Relaxed surfaces of Pb2Mn3O8 (R-3m)

Miller indices refer to the conventional cell with roughly a = 5.8 Å, c = 18.1 Å. A slab's termination, or an adsorbate's site, needn't be the most stable one. Unless it was free, the lattice is the bulk crystal's, which may come from another functional.

A (0001) slab (6 Mn, 16 O and 4 Pb atoms, net moment 18 μB), relaxed in r2SCAN+rVV10+U:
26
Lattice="5.7886 0 0 -2.8943 5.0131 0 0 0 24.9993" pbc="T T F"
Pb 0 0 7.266
O 1.564 0.903 8.507
O 4.224 0.903 8.507
O 2.894 3.207 8.507
O 0 3.342 8.522
Mn -1.446 2.507 9.506
Mn 1.446 2.507 9.506
Mn 0 5.012 9.506
O 2.894 1.671 10.495
O 0 1.819 10.515
O -1.319 4.103 10.515
O 1.319 4.103 10.515
Pb 0 0 11.802
Pb 0 3.342 13.197
O 0 1.523 14.485
O 2.894 1.671 14.505
O -1.576 4.252 14.485
O 1.576 4.252 14.485
Mn 1.446 0.835 15.494
Mn 4.343 0.835 15.494
Mn 2.894 3.343 15.494
O 0 0 16.478
O 2.894 0.135 16.492
O 1.564 2.439 16.492
O 4.224 2.439 16.492
Pb 0 3.342 17.733
